Relaxed structures: I4/mcm Zr2Si(101) on P63/mmc Ti2AlN(0001)

2 cells of Zr2Si(101) on 7 of Ti2AlN(0001), with [11-1] along [1-100]; the film is strained by −0.1% and −4.2% in the plane and +1.2% along its normal. The learned potential PET-MAD placed the film on the substrate, for up to three pairs of terminations. DFT then relaxed up to 6 Å on each side of the interface, with the rest of the substrate held and the rest of the film rigid, and the same atoms of each slab alone.

The interface (14 Al, 14 N, 12 Si, 28 Ti and 24 Zr atoms), relaxed in r2SCAN+rVV10:
92
Lattice="0 5.1531 0 -10.413 -2.5765 0 0 0 38.4" pbc="T T F"
Al -10.412 -0.862 7.003
Al -7.437 -0.862 7.003
Al -4.462 -0.862 7.003
Al -8.924 1.715 7.003
Al -5.949 1.715 7.003
Al -2.974 1.715 7.003
Al -1.486 4.291 7.003
Ti -8.926 -1.719 9.231
Ti -7.438 0.858 9.231
Ti -4.463 0.858 9.231
Ti -1.488 0.858 9.231
Ti -5.951 3.434 9.231
Ti -2.975 3.434 9.231
Ti 0 3.434 9.231
N -8.927 0.001 10.402
N -5.951 0.001 10.402
N -2.976 0.001 10.402
N -0.001 0.001 10.402
N -7.439 2.577 10.402
N -4.464 2.577 10.402
N -1.489 2.577 10.402
Ti -7.439 -0.859 11.564
Ti -4.464 -0.859 11.564
Ti -8.926 1.718 11.564
Ti -5.951 1.718 11.564
Ti -2.976 1.718 11.564
Ti -0.001 1.718 11.564
Ti -1.488 4.294 11.564
Al -8.925 -1.718 13.77
Al -7.438 0.859 13.77
Al -4.463 0.859 13.77
Al -1.488 0.859 13.77
Al -5.95 3.435 13.77
Al -2.975 3.435 13.77
Al 0 3.435 13.77
Ti -10.404 -0.902 16.008
Ti -7.448 -0.867 15.992
Ti -4.438 -0.848 16.001
Ti -8.921 1.702 16.006
Ti -5.952 1.729 15.964
Ti -2.965 1.74 16.027
Ti -1.505 4.278 16.03
N -5.948 0.035 17.114
N -7.44 2.56 17.14
N -8.897 -0.056 17.165
N -2.976 0.002 17.201
N -10.41 2.539 17.175
N -4.455 2.62 17.157
N -1.501 2.566 17.18
Ti -10.393 0.766 18.243
Ti -5.97 3.482 18.239
Ti -7.394 0.857 18.33
Ti -4.47 0.927 18.272
Ti -8.909 -1.804 18.422
Ti -1.484 0.847 18.35
Ti -3.043 3.477 18.545
Si -5.048 -0.384 20.397
Si -0.015 1.362 20.469
Zr -6.008 2.2 20.626
Zr -0.908 3.901 20.638
Zr -7.975 -0.249 21.096
Zr -2.815 1.149 21.07
Zr -8.763 2.315 22.438
Zr -3.547 3.55 22.495
Si -1.188 -0.218 23.014
Si -6.36 3.547 22.953
Zr -5.513 0.967 23.215
Zr -0.315 2.335 23.18
Zr -8.14 -0.236 24.546
Zr -2.95 1.075 24.579
Si -7.324 2.336 24.914
Si -2.114 3.639 24.941
Zr -10.107 2.422 25.338
Zr -4.912 3.697 25.329
Zr -5.566 0.977 26.664
Zr -0.36 2.265 26.664
Si -8.361 1.05 27.031
Si -3.154 2.338 27.031
Zr -7.568 -1.523 27.429
Zr -2.361 -0.235 27.429
Zr -10.158 2.35 28.737
Zr -4.951 3.638 28.737
Si -9.353 -0.219 29.106
Si -4.146 1.069 29.106
Zr -6.948 1.15 29.514
Zr -1.742 2.439 29.514
Zr -7.57 -1.491 30.767
Zr -2.363 -0.202 30.767
Si -10.334 -1.493 31.233
Si -5.127 -0.205 31.233
Zr -9.571 1.09 31.473
Zr -4.364 2.378 31.473

The strained slab of I4/mcm Zr2Si(101) alone (12 Si and 24 Zr atoms), relaxed in r2SCAN+rVV10:
36
Lattice="0 5.1531 0 -10.413 -2.5765 0 0 0 24" pbc="T T F"
Zr -6.138 2.306 6.512
Zr -0.931 3.594 6.512
Si -5.324 -0.264 6.763
Si -0.118 1.025 6.763
Zr -8.096 -0.258 7.237
Zr -2.889 1.029 7.237
Zr -8.718 2.251 8.475
Zr -3.511 3.539 8.475
Si -6.312 -1.522 8.888
Si -1.106 -0.234 8.888
Zr -5.519 1.06 9.25
Zr -0.312 2.348 9.25
Zr -8.114 -0.239 10.558
Zr -2.907 1.049 10.558
Si -7.318 2.344 10.955
Si -2.112 3.632 10.954
Zr -10.115 2.406 11.334
Zr -4.908 3.695 11.334
Zr -5.545 0.98 12.672
Zr -0.339 2.268 12.672
Si -8.34 1.053 13.038
Si -3.133 2.341 13.038
Zr -7.547 -1.52 13.437
Zr -2.34 -0.232 13.437
Zr -10.136 2.353 14.745
Zr -4.93 3.641 14.745
Si -9.332 -0.216 15.113
Si -4.125 1.072 15.113
Zr -6.927 1.153 15.522
Zr -1.72 2.442 15.522
Zr -7.549 -1.488 16.775
Zr -2.342 -0.199 16.775
Si -10.312 -1.49 17.24
Si -5.106 -0.202 17.24
Zr -9.55 1.093 17.48
Zr -4.343 2.381 17.48

The interface (14 Al, 14 N, 12 Si, 28 Ti and 24 Zr atoms), relaxed in r2SCAN+rVV10:
92
Lattice="0 5.1531 0 -10.413 -2.5765 0 0 0 38.4" pbc="T T F"
Ti -7.437 -0.863 7.159
Ti -4.462 -0.863 7.159
Ti -8.925 1.714 7.159
Ti -5.95 1.714 7.159
Ti -2.974 1.714 7.159
Ti 0.001 1.714 7.159
Ti -1.487 4.29 7.159
N -8.925 0.001 8.316
N -5.95 0.001 8.316
N -2.975 0.001 8.316
N 0 0.001 8.316
N -7.438 2.577 8.316
N -4.463 2.577 8.316
N -1.488 2.577 8.316
Ti -8.924 -1.719 9.47
Ti -10.412 0.857 9.47
Ti -7.436 0.857 9.47
Ti -4.461 0.857 9.47
Ti -1.486 0.857 9.47
Ti -5.949 3.434 9.47
Ti -2.974 3.434 9.47
Al -7.438 -0.859 11.69
Al -4.463 -0.859 11.69
Al -8.925 1.718 11.69
Al -5.95 1.718 11.69
Al -2.975 1.718 11.69
Al 0 1.718 11.69
Al -1.488 4.294 11.69
Ti -8.905 -1.726 13.904
Ti -10.401 0.852 13.882
Ti -7.425 0.867 13.922
Ti -4.461 0.88 13.942
Ti -1.507 0.869 13.905
Ti -5.952 3.428 13.921
Ti -2.988 3.412 13.921
N -10.403 2.576 15.027
N -8.902 -0.001 15.056
N -5.952 0.017 15.088
N -2.985 0.023 15.066
N -7.435 2.573 15.106
N -4.469 2.567 15.149
N -1.499 2.557 15.075
Ti -1.491 4.302 16.143
Ti -10.367 -0.857 16.174
Ti -7.413 -0.844 16.238
Ti -4.483 -0.848 16.189
Ti -8.971 1.703 16.261
Ti -6.001 1.71 16.327
Ti -2.953 1.713 16.432
Al -0.893 0.606 18.293
Al -0.407 3.276 18.347
Al -8.619 -1.888 18.389
Al -5.689 3.385 18.418
Al -3.099 4.342 18.372
Al -7.703 0.654 18.901
Al -2.506 1.957 19.611
Zr -5.007 0.728 19.968
Zr -10.166 -0.683 20.537
Si -9.434 1.922 20.567
Si -4.258 3.34 20.68
Zr -7.034 3.33 20.925
Zr -1.739 4.557 20.919
Zr -7.661 0.626 22.279
Zr -2.485 1.909 22.446
Si -5.266 1.986 22.605
Si -0.065 3.258 22.802
Zr -9.659 -1.91 23.139
Zr -4.491 -0.575 23.068
Zr -7.042 3.29 24.358
Zr -1.867 4.576 24.413
Si -6.28 0.709 24.783
Si -1.046 1.998 24.822
Zr -9.043 0.779 25.179
Zr -3.862 2.071 25.15
Zr -9.702 -1.941 26.508
Zr -4.496 -0.653 26.508
Si -7.29 -0.58 26.874
Si -2.084 0.708 26.874
Zr -6.497 2 27.273
Zr -1.291 3.288 27.273
Zr -9.087 0.72 28.581
Zr -3.881 2.009 28.581
Si -8.282 -1.849 28.95
Si -3.076 -0.56 28.95
Zr -5.877 -0.479 29.358
Zr -0.671 0.809 29.358
Zr -6.499 2.033 30.611
Zr -1.293 3.321 30.611
Si -9.263 2.031 31.076
Si -4.056 3.319 31.076
Zr -8.5 -0.539 31.316
Zr -3.294 0.749 31.316
